Relaxed point defects in Sb3SeBr7 (P3m1)

Each is one defect in a periodic cell, named by the atoms that it adds and removes. Nearby atoms may have rearranged, and its site needn't be the most stable one. Unless it was free, the lattice is the bulk crystal's, which may come from another functional.

One Br vacancy (Br34Sb15Se5, charge -1), loosely relaxed in r2SCAN+rVV10:
54
Lattice="4.0078 -6.9418 6.3714 12.0235 6.9418 0 4.0078 6.9418 12.7427" pbc="T T T"
Br 5.973 3.377 1.605
Se 12.004 6.929 1.551
Br 4.003 -2.244 4.583
Br 7.951 4.618 4.562
Br 2.009 1.108 4.669
Br 9.93 1.06 4.737
Br 12.105 4.61 4.724
Br 8.021 -2.194 4.755
Sb 14.082 -1.052 6.326
Sb 6.167 -0.641 6.349
Sb 7.679 1.939 6.328
Sb 6.001 5.753 6.345
Sb 11.963 9.158 6.29
Sb 9.993 -1.15 6.37
Sb 10.115 5.679 6.44
Sb 14.04 5.831 6.354
Sb 4.12 -4.614 6.452
Br 12.097 0.073 7.937
Br 3.999 0.222 7.933
Br 5.886 3.387 7.938
Se 12.007 6.995 7.917
Br 5.96 -3.687 8.022
Br 14.079 3.48 7.967
Br 10.233 3.622 8.012
Br 8.016 6.896 7.95
Br 14.047 10.481 8.001
Se 8.031 0.013 8.11
Br 7.996 4.609 10.892
Br 15.989 4.738 10.876
Br 14.09 1.232 11.032
Br 8.009 -2.34 11.067
Br 10.047 1.108 11.099
Br 6.048 1.195 11.11
Br 4.051 4.654 11.057
Br 12.064 4.668 11.069
Br 10.012 8.055 11.082
Br 14.032 8.097 11.094
Sb 5.968 5.81 12.716
Sb 10.071 5.809 12.731
Sb 13.999 5.812 12.723
Sb 6.081 -1.152 12.79
Sb 8.02 2.224 12.769
Sb 12.034 9.188 12.802
Se 8.014 -0.011 14.332
Br 5.995 3.427 14.326
Br 13.983 3.418 14.274
Br 8.053 6.947 14.325
Se 11.995 6.944 14.328
Br 16.047 6.966 14.328
Br 10.073 3.453 14.362
Br 14.001 10.313 14.374
Br 15.879 4.669 17.28
Br 17.983 8.005 17.435
Br 10.061 1.131 17.458

One Br vacancy (Br34Sb15Se5, charge -2, atomic moments summing to 0.5 μB), loosely relaxed in r2SCAN+rVV10:
54
Lattice="4.0078 -6.9418 6.3714 12.0235 6.9418 0 4.0078 6.9418 12.7427" pbc="T T T"
Br 6.015 3.317 1.633
Se 12.046 6.949 1.564
Br 9.999 3.364 1.661
Br 3.988 -2.246 4.6
Br 7.872 4.612 4.563
Br 10.024 0.994 4.737
Br 1.988 1.086 4.66
Br 11.964 4.559 4.685
Sb 10.051 -1.196 6.249
Sb 11.908 9.14 6.282
Sb 14.075 -1.029 6.364
Sb 6.157 -0.532 6.419
Sb 7.595 1.9 6.39
Sb 10.073 5.62 6.404
Sb 14.006 5.827 6.361
Sb 4.148 -4.586 6.464
Br 7.972 6.934 7.944
Se 11.941 6.965 7.886
Br 14.063 10.504 7.91
Br 5.991 -3.7 8.03
Se 8.196 -0.09 8.002
Br 12.158 0.077 7.978
Br 3.654 0.199 8.023
Br 14.082 3.459 7.976
Br 10.245 3.621 8.021
Br 5.78 3.659 8.036
Br 8.024 4.671 10.873
Br 16.002 4.71 10.866
Br 6.06 1.215 11.019
Br 14.057 1.239 11.012
Br 7.988 -2.339 11.062
Br 10.01 1.244 11.066
Br 4.092 4.685 11.085
Br 12.086 4.676 11.068
Br 10.038 8.051 11.098
Br 14.056 8.052 11.137
Sb 9.994 -1.159 12.746
Sb 8.018 2.258 12.715
Sb 5.967 5.824 12.725
Sb 13.999 5.806 12.733
Sb 6.061 -1.134 12.75
Sb 10.075 5.827 12.756
Sb 12.048 9.213 12.838
Se 7.973 0.052 14.299
Br 13.982 3.366 14.3
Br 5.957 3.475 14.323
Se 12.025 6.905 14.343
Br 16.048 6.963 14.344
Br 10.042 3.441 14.362
Br 8.12 6.962 14.361
Br 16.189 4.48 17.21
Br 17.975 7.99 17.444
Br 10.075 1.156 17.455
Br 12.163 4.647 17.496

One Se vacancy (Br35Sb15Se4, charge +2), relaxed in r2SCAN+rVV10:
54
Lattice="4.0078 -6.9418 6.3714 12.0235 6.9418 0 4.0078 6.9418 12.7427" pbc="T T T"
Sb 10.027 5.795 0.13
Br 5.896 3.409 1.524
Br 1.966 1.194 4.613
Br 8.065 4.583 4.553
Br 3.993 -2.915 4.654
Br 6.025 1.24 4.694
Br 9.971 1.18 4.727
Br 12.054 4.689 4.675
Br 14.011 1.129 4.852
Sb 9.847 -1.172 6.322
Sb 6.03 -1.023 6.328
Sb 13.953 5.911 6.307
Sb 8.037 2.307 6.368
Sb 10.089 5.846 6.367
Sb 12.049 9.235 6.372
Sb 3.986 -4.695 6.499
Br 5.976 -3.38 7.91
Se 7.974 -0.085 7.91
Br 11.919 -0.065 7.936
Br 4.072 0.105 7.93
Br 14.015 3.576 7.911
Br 8.049 6.984 7.933
Se 12.114 6.956 7.93
Br 14.09 10.402 7.935
Br 5.968 3.511 7.955
Br 9.992 3.481 8.02
Br 16.031 4.721 10.928
Br 10.046 1.109 11.005
Br 7.496 4.909 11.037
Br 10 8.032 11.033
Br 8.007 -2.292 11.092
Br 14.048 1.144 11.083
Br 6.088 1.152 11.066
Br 12.1 4.606 11.075
Br 14.015 8.049 11.098
Br 3.974 4.654 11.203
Sb 6.103 -1.116 12.741
Sb 10.001 -1.137 12.733
Sb 8.102 2.18 12.691
Sb 10.156 5.72 12.722
Sb 14.046 5.827 12.746
Sb 11.918 9.114 12.7
Sb 5.938 5.787 12.871
Se 8.081 0.069 14.318
Br 6.073 3.383 14.261
Br 10.173 3.437 14.308
Se 11.939 6.955 14.294
Br 16.023 7.013 14.316
Br 13.929 10.347 14.29
Br 14.151 3.468 14.424
Br 8.076 6.774 14.369
Br 11.988 4.656 17.371
Br 16.481 4.89 17.417
Br 10.008 1.141 17.622

One Se vacancy (Br35Sb15Se4, charge -2), relaxed in r2SCAN+rVV10:
54
Lattice="4.0078 -6.9418 6.3714 12.0235 6.9418 0 4.0078 6.9418 12.7427" pbc="T T T"
Sb 10.057 5.748 0.126
Br 5.962 3.524 1.508
Br 4.07 0.169 1.622
Br 1.848 1.309 4.441
Br 7.914 4.723 4.472
Br 10.042 1.142 4.607
Br 6.051 1.32 4.626
Br 12.086 4.613 4.602
Br 4.068 -2.382 4.689
Br 14.687 1.358 5.342
Sb 9.953 -1.082 6.282
Sb 7.898 2.225 6.285
Sb 6 -1.284 6.399
Sb 14.023 5.702 6.357
Sb 10.089 5.777 6.363
Sb 15.831 0.765 7.638
Se 11.994 7.028 7.82
Br 6.061 -3.355 7.909
Br 3.978 0.062 7.907
Se 8.072 0.054 7.881
Br 12.004 0.086 7.928
Br 6.014 3.335 7.921
Br 10.164 3.597 7.908
Br 8.125 6.945 7.929
Br 14.087 10.392 7.885
Br 13.883 3.764 8.02
Br 16.002 4.76 10.847
Br 8.179 4.484 10.875
Br 8.045 -2.213 11.043
Br 14.007 1.264 10.974
Br 13.984 8.149 11.047
Br 10.03 1.106 11.11
Br 5.968 1.223 11.133
Br 4.055 4.744 11.106
Br 12.021 4.709 11.087
Br 10.066 8.08 11.061
Sb 16.023 2.246 12.526
Sb 5.923 6.175 12.607
Sb 11.983 9.217 12.639
Sb 9.953 -1.069 12.658
Sb 13.913 5.787 12.748
Sb 6.03 -1.115 12.808
Sb 10.009 5.802 12.815
Sb 7.842 2.33 12.857
Br 13.866 3.474 14.201
Se 7.984 -0.019 14.337
Se 11.997 6.923 14.31
Br 10.015 3.501 14.396
Br 16.089 6.921 14.415
Br 14.099 10.405 14.36
Br 6.034 3.291 14.494
Br 15.826 4.384 17.131
Br 10.273 1.122 17.323
Br 12.003 4.633 17.425

One Se vacancy (Br35Sb15Se4, charge -1, atomic moments summing to 0.6 μB), loosely relaxed in r2SCAN+rVV10:
54
Lattice="4.0078 -6.9418 6.3714 12.0235 6.9418 0 4.0078 6.9418 12.7427" pbc="T T T"
Sb 10.009 5.772 0.18
Br 5.943 3.513 1.49
Br 4.093 0.08 1.588
Br 10.065 3.531 1.664
Br 1.901 1.199 4.427
Br 7.855 4.748 4.478
Br 9.991 1.139 4.598
Br 6.045 1.314 4.625
Br 4.067 -2.398 4.681
Br 12.088 4.519 4.672
Br 14.655 1.391 5.304
Sb 12.066 9.133 6.127
Sb 9.9 -1.106 6.277
Sb 7.884 2.221 6.268
Sb 14.041 5.656 6.345
Sb 5.996 -1.293 6.409
Sb 10.11 5.745 6.38
Sb 15.744 0.878 7.606
Se 12.01 7.005 7.812
Br 14.085 10.362 7.845
Br 6.118 -3.336 7.946
Br 3.997 0.04 7.891
Se 8.049 0.051 7.874
Br 12 0.1 7.931
Br 5.989 3.382 7.895
Br 8.124 6.996 7.878
Br 10.078 3.642 8.021
Br 13.914 3.724 8.056
Br 16.084 4.765 10.846
Br 14.101 1.167 10.872
Br 7.779 4.773 10.967
Br 13.998 8.171 11.049
Br 8.019 -2.186 11.053
Br 10.028 1.142 11.091
Br 12.014 4.656 11.066
Br 4.103 4.773 11.137
Br 10.092 8.057 11.079
Br 5.969 1.216 11.155
Sb 5.996 6.142 12.563
Sb 11.985 9.219 12.613
Sb 9.984 -1.047 12.655
Sb 13.968 5.775 12.721
Sb 6.036 -1.121 12.774
Sb 10.127 5.759 12.848
Sb 7.863 2.284 12.902
Br 13.939 3.45 14.148
Se 12.027 6.874 14.318
Se 7.972 0.054 14.366
Br 6.035 3.385 14.439
Br 10.061 3.455 14.424
Br 16.002 6.92 14.381
Br 15.859 4.364 17.152
Br 10.282 1.178 17.385
Br 12.02 4.615 17.413

One Sb vacancy (Br35Sb14Se5, charge -3), relaxed in r2SCAN+rVV10:
54
Lattice="4.0078 -6.9418 6.3714 12.0235 6.9418 0 4.0078 6.9418 12.7427" pbc="T T T"
Br 4.022 0.088 1.602
Br 5.847 3.496 1.562
Se 11.999 6.935 1.566
Br 7.941 4.638 4.527
Br 9.937 1.122 4.649
Br 2.028 1.155 4.623
Br 12.003 4.544 4.636
Br 3.848 -2.233 4.743
Br 5.973 1.248 4.728
Sb 9.827 -1.213 6.323
Sb 10.444 5.695 6.313
Sb 12.278 8.899 6.289
Sb 14.036 -1.06 6.409
Sb 5.814 -0.98 6.447
Sb 8.061 2.272 6.379
Sb 3.809 -4.482 6.476
Se 8.011 0.014 7.928
Se 12.192 6.833 7.864
Br 7.904 7.018 7.937
Br 14.254 10.41 7.948
Br 5.905 -3.412 7.982
Br 12.134 -0.018 7.997
Br 4.145 0.133 8.028
Br 10.158 3.313 7.961
Br 14.025 3.354 8.039
Br 6.105 3.467 8.007
Br 8.034 4.622 10.91
Br 15.997 4.706 10.943
Br 7.917 -2.255 11.034
Br 4.083 4.695 11.048
Br 10.064 1.131 11.104
Br 14.196 1.066 11.054
Br 6.04 1.189 11.121
Br 11.969 4.593 11.103
Br 10.022 8.051 11.051
Br 13.974 8.204 11.064
Sb 6.121 -1.214 12.737
Sb 5.91 5.94 12.681
Sb 12.064 9.172 12.686
Sb 10.103 -1.046 12.774
Sb 7.936 2.261 12.824
Sb 13.997 5.702 12.817
Sb 10.058 5.817 12.765
Se 8.015 0.003 14.33
Br 13.914 3.541 14.308
Se 11.998 6.962 14.316
Br 14.01 10.344 14.314
Br 5.988 3.334 14.358
Br 10.006 3.512 14.422
Br 15.945 6.917 14.362
Br 16.022 4.599 17.248
Br 12.074 4.627 17.434
Br 10.064 1.107 17.465
Br 17.928 8.088 17.479

One Sb vacancy (Br35Sb14Se5, charge -2, atomic moments summing to 0.8 μB), loosely relaxed in r2SCAN+rVV10:
54
Lattice="4.0078 -6.9418 6.3714 12.0235 6.9418 0 4.0078 6.9418 12.7427" pbc="T T T"
Br 4.033 0.059 1.617
Br 5.915 3.515 1.576
Se 11.997 6.916 1.579
Br 8.073 4.675 4.533
Br 1.982 1.126 4.645
Br 9.93 1.15 4.65
Br 6.009 1.304 4.738
Br 11.938 4.55 4.693
Br 3.827 -2.217 4.801
Br 13.951 1.198 4.753
Sb 12.221 8.944 6.248
Sb 9.849 -1.188 6.3
Sb 10.368 5.701 6.316
Sb 14.047 -1.071 6.394
Sb 8.021 2.251 6.363
Sb 3.805 -4.504 6.499
Sb 5.807 -1.02 6.469
Se 8.031 0.056 7.929
Br 10.16 3.434 7.94
Se 12.071 6.847 7.854
Br 7.99 6.963 7.917
Br 14.145 10.314 7.891
Br 5.955 -3.373 7.982
Br 12.082 0.006 7.951
Br 4.109 0.098 7.998
Br 6.062 3.48 7.991
Br 14.048 3.361 8.061
Br 8.05 4.6 10.923
Br 16.063 4.726 10.928
Br 13.952 8.163 11.032
Br 7.994 -2.259 11.053
Br 14.075 0.959 11.063
Br 10.058 1.143 11.105
Br 6.046 1.154 11.136
Br 12.002 4.601 11.097
Br 4.054 4.684 11.057
Br 10.009 8.048 11.072
Sb 6.1 -1.2 12.724
Sb 5.917 5.92 12.705
Sb 12.052 9.179 12.68
Sb 10.067 -1.058 12.775
Sb 7.98 2.266 12.826
Sb 13.989 5.717 12.8
Sb 10.066 5.814 12.771
Se 8.072 -0.025 14.339
Br 13.922 3.55 14.307
Br 16.008 6.923 14.339
Se 12.024 6.959 14.312
Br 14.041 10.363 14.278
Br 6.023 3.349 14.383
Br 10.02 3.487 14.416
Br 16.027 4.607 17.236
Br 12.048 4.626 17.444
Br 10.052 1.096 17.481

One interstitial Br atom (Br36Sb15Se5, charge +1), loosely relaxed in r2SCAN+rVV10:
56
Lattice="4.0078 -6.9418 6.3714 12.0235 6.9418 0 4.0078 6.9418 12.7427" pbc="T T T"
Sb 10.025 5.691 0.153
Se 11.964 6.893 1.605
Br 4.001 -0.165 1.714
Br 10.083 3.533 1.723
Br 6.172 3.397 1.827
Br 3.882 -2.316 4.601
Br 2.02 1.041 4.734
Br 5.948 1.071 4.739
Br 7.993 4.819 4.651
Br 10.15 1.139 4.825
Br 14.086 1.24 4.785
Br 12.027 4.752 4.762
Sb 9.97 -1.039 6.306
Sb 3.835 -4.715 6.422
Sb 6.04 -0.97 6.352
Sb 13.97 5.875 6.353
Sb 10.03 6.001 6.461
Sb 12.015 9.301 6.538
Sb 8.026 2.362 6.617
Br 6.889 -3.922 7.36
Br 4.037 0.248 7.864
Br 13.858 3.259 7.914
Br 12.041 -0.015 7.993
Se 7.952 0.074 7.979
Br 8.093 7.118 8.02
Se 12.021 7.118 8.017
Br 9.953 3.332 8.134
Br 6.045 3.394 8.093
Br 14.015 10.425 8.079
Br 5.362 -3.061 9.066
Br 15.676 4.793 10.821
Br 7.998 4.648 10.961
Br 5.975 1.142 11.111
Br 9.971 1.073 11.136
Br 3.987 4.535 11.137
Br 11.979 4.726 11.081
Br 13.961 8.085 11.106
Br 8.194 -2.341 11.175
Br 13.979 1.143 11.18
Br 9.848 8.252 11.286
Sb 9.97 -1.08 12.743
Sb 5.856 5.799 12.686
Sb 13.81 5.941 12.69
Sb 5.999 -1.091 12.786
Sb 7.871 2.257 12.809
Sb 11.818 9.223 12.84
Sb 9.939 5.765 12.872
Se 7.851 -0.009 14.342
Br 5.936 3.375 14.343
Br 16.093 6.976 14.303
Br 10.01 3.465 14.378
Br 14.067 3.454 14.379
Se 11.959 6.982 14.379
Br 9.841 0.973 17.346
Br 15.905 4.704 17.313
Br 12.054 4.9 17.311

One interstitial Br atom (Br36Sb15Se5, charge -1), relaxed in r2SCAN+rVV10:
56
Lattice="4.0078 -6.9418 6.3714 12.0235 6.9418 0 4.0078 6.9418 12.7427" pbc="T T T"
Se 11.969 7.016 1.31
Br 5.723 3.022 1.835
Br 9.111 2.268 3.189
Br 4.111 -2.1 4.469
Br 11.979 4.707 4.546
Br 2.011 1.131 4.678
Br 7.583 4.753 4.73
Br 8.155 -2.108 4.834
Br 5.952 1.123 4.887
Br 10.816 0.938 5.545
Sb 13.946 5.84 6.18
Sb 3.95 -4.537 6.335
Sb 10.02 5.87 6.345
Sb 7.994 2.18 6.499
Sb 11.985 9.245 6.508
Sb 10.113 -1.312 6.611
Sb 6.066 -1.122 6.563
Br 6.052 3.241 7.932
Br 13.93 3.348 7.864
Se 11.997 6.869 7.891
Br 8.117 7.067 7.888
Br 3.88 -0.031 7.958
Se 7.963 0.073 8.099
Br 9.947 3.505 8.072
Br 13.919 10.394 8.089
Br 6.101 -3.407 8.168
Br 12.481 -0.779 8.223
Br 4.114 5.046 10.478
Br 7.844 4.767 10.632
Br 15.872 4.581 10.901
Br 11.996 4.506 10.967
Br 10.004 1.036 11.101
Br 14.019 1.149 11.096
Br 13.813 7.868 11.102
Br 7.95 -2.176 11.207
Br 5.678 1.184 11.155
Br 10.114 8.054 11.178
Sb 5.952 5.974 12.378
Sb 9.928 5.824 12.511
Sb 13.828 5.732 12.581
Sb 9.852 -1.025 12.778
Sb 5.843 -0.905 12.821
Sb 7.89 2.395 12.776
Br 14.882 10.531 13.392
Sb 12.016 9.101 13.622
Br 7.947 6.956 14.119
Se 7.71 0.278 14.321
Br 9.941 3.271 14.273
Br 6.133 3.652 14.311
Se 11.757 6.559 14.327
Br 14.023 3.271 14.412
Br 15.836 7.017 14.381
Br 18.23 8.532 17.276
Br 10.15 1.334 17.382
Br 15.775 4.393 17.514
Sb 18.153 5.851 18.801

One interstitial Se atom (Br35Sb15Se6, charge -2), relaxed in r2SCAN+rVV10:
56
Lattice="4.0078 -6.9418 6.3714 12.0235 6.9418 0 4.0078 6.9418 12.7427" pbc="T T T"
Se 12.106 6.931 1.295
Br 5.937 3.402 1.618
Br 3.996 -2.216 4.44
Se 11.982 7.016 4.432
Br 8.026 4.64 4.472
Br 6.07 0.968 4.645
Br 9.93 0.981 4.668
Br 11.98 3.786 5.241
Br 2.733 1.558 5.483
Sb 10.336 5.713 6.118
Sb 13.857 6.082 6.112
Sb 11.787 8.998 6.222
Sb 3.965 -4.587 6.359
Sb 9.913 -1.209 6.372
Sb 5.978 -1.1 6.431
Sb 8.043 2.239 6.417
Br 5.894 3.321 7.85
Br 6.008 -3.655 7.938
Se 7.974 -0.005 7.948
Br 12.229 0.04 7.865
Se 12.015 6.793 7.996
Br 9.887 3.23 8.062
Br 14.205 3.204 8.068
Br 7.748 6.727 8.059
Br 14.055 10.742 8.088
Br 4.207 -0.181 8.193
Br 8.198 4.587 10.844
Br 15.97 4.385 10.928
Br 4.119 4.66 10.905
Br 7.827 -2.237 10.959
Br 9.96 1.072 11.042
Br 6.097 1.379 11.038
Br 11.986 4.778 11.04
Br 10.065 8.153 11.017
Br 13.988 8.308 10.985
Br 13.274 1.618 11.876
Sb 6.03 5.897 12.481
Sb 6.065 -1.194 12.739
Sb 10.003 -1.143 12.739
Sb 7.954 2.268 12.71
Sb 10.107 5.812 12.743
Sb 12.052 9.238 12.668
Sb 14.045 5.889 12.814
Se 7.976 -0.019 14.247
Br 5.993 3.475 14.254
Br 10.208 3.568 14.305
Br 7.966 7.003 14.27
Se 12.079 7.04 14.276
Br 15.958 7.152 14.301
Br 14.075 10.429 14.281
Br 14.002 3.866 14.491
Br 15.96 4.734 17.228
Br 10.118 1.163 17.313
Br 18.06 8.018 17.287
Br 12.11 4.56 17.521
Sb 18.087 5.832 18.949

One interstitial Sb atom (Br35Sb16Se5, charge +3), loosely relaxed in r2SCAN+rVV10:
56
Lattice="4.0078 -6.9418 6.3714 12.0235 6.9418 0 4.0078 6.9418 12.7427" pbc="T T T"
Br 4.022 0.06 1.576
Br 6.017 3.521 1.569
Se 12.04 6.89 1.588
Br 8.042 4.636 4.55
Br 3.99 -2.386 4.581
Br 2.014 1.174 4.603
Br 6.022 1.187 4.602
Br 10.014 1.24 4.675
Br 12.011 4.623 4.711
Sb 3.981 -4.755 6.328
Sb 8.196 2.201 6.343
Sb 4.002 2.306 6.344
Sb 6.221 -1.344 6.353
Sb 10.091 -1.165 6.398
Sb 13.859 5.649 6.4
Sb 10.023 5.786 6.376
Se 8.123 -0.068 7.912
Br 11.982 -0.007 7.949
Br 6.146 -3.432 7.97
Br 10.045 3.417 7.96
Br 13.887 3.511 7.976
Se 11.962 6.911 7.957
Br 7.979 7.007 7.954
Br 3.99 0.053 8.052
Br 5.928 3.4 8.082
Br 14.095 10.319 8.083
Br 7.997 4.691 10.855
Br 15.957 4.686 10.948
Br 8.023 -2.307 11.002
Br 5.959 1.119 11.083
Br 10.078 1.115 11.071
Br 14.028 1.158 11.081
Br 4.022 4.629 11.088
Br 12.081 4.67 11.105
Br 14.019 8.014 11.113
Br 10.019 8.118 11.086
Sb 10.011 -0.933 12.738
Sb 5.975 5.827 12.738
Sb 13.912 5.821 12.716
Sb 10.025 5.906 12.733
Sb 12.037 9.198 12.739
Sb 14.139 12.666 12.743
Sb 5.958 -0.892 12.782
Sb 15.833 2.229 12.787
Sb 8.038 2.385 12.803
Se 8.024 0.122 14.317
Br 6.04 3.455 14.326
Br 9.996 3.452 14.332
Se 11.964 6.976 14.327
Br 14.094 10.377 14.318
Br 13.987 3.316 14.361
Br 16.122 7.061 14.371
Br 16.128 4.585 17.225
Br 11.981 4.574 17.411
Br 9.959 1.187 17.47
Br 18.097 8.114 17.473

One interstitial Sb atom (Br35Sb16Se5, charge +2, atomic moments summing to 0.5 μB), loosely relaxed in r2SCAN+rVV10:
56
Lattice="4.0078 -6.9418 6.3714 12.0235 6.9418 0 4.0078 6.9418 12.7427" pbc="T T T"
Br 4.024 0.057 1.587
Br 6.015 3.496 1.577
Se 12.04 6.876 1.591
Br 4.002 -2.401 4.594
Br 1.984 1.143 4.645
Br 6.014 1.147 4.626
Br 7.992 4.622 4.569
Br 10.075 1.205 4.697
Br 11.972 4.574 4.737
Sb 4.007 2.307 6.311
Sb 3.982 -4.752 6.351
Sb 6.222 -1.355 6.363
Sb 10.095 -1.174 6.39
Sb 8.215 2.194 6.355
Sb 13.849 5.627 6.415
Sb 10.011 5.786 6.383
Se 8.128 -0.08 7.905
Br 12.012 -0.009 7.948
Se 11.963 6.914 7.935
Br 6.135 -3.504 7.966
Br 4.011 0.034 8.018
Br 5.981 3.437 8.028
Br 10.071 3.42 7.966
Br 13.893 3.414 7.97
Br 7.991 7.045 7.953
Br 14.08 10.373 8.037
Br 8.012 4.712 10.848
Br 15.96 4.703 10.943
Br 8.007 -2.284 11.012
Br 5.961 1.187 11.086
Br 10.081 1.188 11.08
Br 13.987 1.151 11.096
Br 4.035 4.632 11.081
Br 12.07 4.671 11.105
Br 14.013 8.043 11.102
Br 10.025 8.117 11.08
Sb 10.013 -0.915 12.737
Sb 5.976 5.828 12.739
Sb 13.914 5.823 12.727
Sb 10.035 5.899 12.74
Sb 12.039 9.204 12.733
Sb 14.135 12.674 12.743
Sb 5.958 -0.879 12.769
Sb 15.824 2.241 12.784
Sb 8.035 2.392 12.788
Se 8.011 0.132 14.305
Br 13.933 3.374 14.346
Br 6.03 3.463 14.338
Br 10.003 3.472 14.339
Se 11.971 6.981 14.33
Br 14.08 10.37 14.328
Br 16.09 7.08 14.36
Br 16.134 4.591 17.211
Br 12.026 4.55 17.426
Br 9.971 1.17 17.466
Br 18.09 8.09 17.474

Br in place of one Se atom (Br36Sb15Se4, charge +1), relaxed in r2SCAN+rVV10:
55
Lattice="4.0078 -6.9418 6.3714 12.0235 6.9418 0 4.0078 6.9418 12.7427" pbc="T T T"
Br 5.943 3.435 1.556
Br 12.01 6.933 1.768
Br 3.989 -2.578 4.537
Br 8.059 4.612 4.543
Br 1.987 1.208 4.705
Br 6.034 1.224 4.695
Br 9.989 1.168 4.722
Br 12.028 4.648 4.749
Sb 3.997 -4.581 6.354
Sb 6.055 -1.062 6.353
Sb 9.896 -1.141 6.356
Sb 8.023 2.292 6.366
Sb 10.076 5.832 6.4
Sb 13.949 5.878 6.379
Sb 12.033 9.223 6.392
Br 6.032 -3.397 7.928
Se 7.991 -0.036 7.934
Br 11.936 -0.008 7.943
Br 5.962 3.468 7.942
Br 13.99 3.541 7.947
Br 8.014 6.992 7.947
Br 4.04 0.075 7.957
Br 10.003 3.474 8.019
Se 12.065 6.958 7.972
Br 14.085 10.405 7.952
Br 16.031 4.666 10.918
Br 7.78 4.756 10.907
Br 10.035 1.108 11.031
Br 8.012 -2.296 11.082
Br 6.063 1.141 11.066
Br 14.025 1.161 11.134
Br 12.083 4.617 11.078
Br 3.991 4.66 11.13
Br 10.008 8.05 11.058
Br 14.015 8.064 11.092
Sb 6.086 -1.129 12.74
Sb 9.991 -1.136 12.728
Sb 8.061 2.197 12.719
Sb 6.045 5.749 12.721
Sb 10.127 5.762 12.735
Sb 14.022 5.814 12.745
Sb 11.971 9.142 12.731
Se 8.052 0.029 14.317
Br 6.033 3.373 14.276
Br 10.121 3.428 14.304
Se 11.984 6.943 14.31
Br 16.038 7 14.312
Br 13.984 10.335 14.307
Br 14.068 3.478 14.401
Br 8.083 6.868 14.352
Br 16.231 4.747 17.289
Br 11.985 4.659 17.407
Br 10.009 1.148 17.535
Br 18.039 8.081 17.52
Sb 17.978 5.754 19.1

Br in place of one Sb atom (Br36Sb14Se5, charge -2), loosely relaxed in r2SCAN+rVV10:
55
Lattice="4.0078 -6.9418 6.3714 12.0235 6.9418 0 4.0078 6.9418 12.7427" pbc="T T T"
Br 5.93 3.522 1.532
Se 12.103 6.838 1.532
Br 4.009 0.011 1.655
Br 7.956 4.591 4.428
Br 10.018 1.185 4.623
Br 1.899 1.057 4.714
Br 6.028 1.132 4.661
Br 12 4.679 4.784
Br 3.8 -2.199 4.897
Sb 10.093 5.691 6.134
Sb 9.976 -1.188 6.217
Sb 8.07 2.203 6.344
Sb 3.998 -4.615 6.433
Sb 6 -1.113 6.368
Br 13.994 10.318 7.752
Se 8.177 -0.039 7.855
Br 12.136 -0.026 7.874
Br 10.097 3.365 7.9
Br 13.414 6.143 7.946
Br 7.877 6.978 7.921
Br 6.063 -3.504 7.952
Br 4.539 0.152 8.012
Br 6.054 3.472 7.953
Se 11.48 7.379 7.964
Br 14.248 3.053 8.108
Br 16.028 4.906 10.781
Br 13.936 1.004 10.93
Br 8.154 4.527 10.897
Br 7.92 -2.274 11.014
Br 4.112 4.612 11.016
Br 10.026 1.141 11.093
Br 6.102 1.239 11.127
Br 11.981 4.657 11.09
Br 13.979 8.17 11.064
Br 9.975 8.088 11.159
Sb 16.078 2.253 12.349
Sb 6.074 -1.123 12.681
Sb 5.99 5.828 12.675
Sb 12.067 9.218 12.717
Sb 9.995 -1.115 12.754
Sb 8.041 2.263 12.833
Sb 10.068 5.816 12.816
Sb 13.965 5.798 12.764
Br 13.926 3.509 14.226
Se 8.024 -0.063 14.332
Se 12.043 6.972 14.334
Br 15.994 6.959 14.333
Br 14.081 10.362 14.294
Br 6.045 3.369 14.393
Br 10.06 3.508 14.457
Br 16.165 4.529 17.16
Br 12.197 4.601 17.32
Br 10.155 1.01 17.414
Br 18.054 8.083 17.441
Sb 18.14 5.833 19.071

Br in place of one Sb atom (Br36Sb14Se5, charge -4), loosely relaxed in r2SCAN+rVV10:
55
Lattice="4.0078 -6.9418 6.3714 12.0235 6.9418 0 4.0078 6.9418 12.7427" pbc="T T T"
Br 5.836 3.483 1.517
Se 11.986 6.95 1.537
Br 4.05 -0.014 1.623
Br 4.683 -2.875 4.181
Br 1.913 1.2 4.554
Br 9.831 1.174 4.604
Br 7.95 4.625 4.577
Br 5.848 1.258 4.698
Br 11.883 4.559 4.728
Br 13.812 1.244 4.809
Sb 12.173 8.959 6.237
Sb 9.795 -1.218 6.251
Sb 5.518 -0.979 6.435
Sb 14.031 -1.014 6.428
Sb 7.989 2.216 6.38
Sb 10.345 5.682 6.444
Sb 3.6 -4.195 6.529
Br 14.81 5.346 6.545
Se 7.963 -0.099 7.811
Se 12.085 6.994 7.904
Br 14.151 10.353 7.872
Br 5.861 -3.341 7.973
Br 12.066 -0.154 8.044
Br 10.071 3.117 7.973
Br 6.083 3.661 8.029
Br 7.859 7.099 8.011
Br 4.557 0.568 8.3
Br 13.864 2.85 8.479
Br 8.05 4.552 10.904
Br 12.029 4.755 10.936
Br 16.041 4.849 10.89
Br 4.038 4.683 11.046
Br 10.015 8.205 10.98
Br 13.985 8.246 11.022
Br 7.91 -2.24 11.071
Br 9.97 1.191 11.069
Br 14.009 0.89 11.179
Br 6.093 1.266 11.221
Sb 12.041 9.262 12.625
Sb 5.862 5.887 12.741
Sb 10.072 5.859 12.657
Sb 6.105 -1.179 12.762
Sb 10.089 -1 12.807
Sb 13.994 5.795 12.755
Sb 7.965 2.302 12.881
Br 10.376 3.541 14.054
Se 11.981 7.003 14.24
Br 13.96 3.627 14.272
Br 14.023 10.365 14.288
Se 8.025 -0.003 14.374
Br 15.936 6.985 14.352
Br 5.991 3.262 14.471
Br 16.074 4.584 17.16
Br 12.031 4.665 17.421
Br 10.029 1.02 17.59
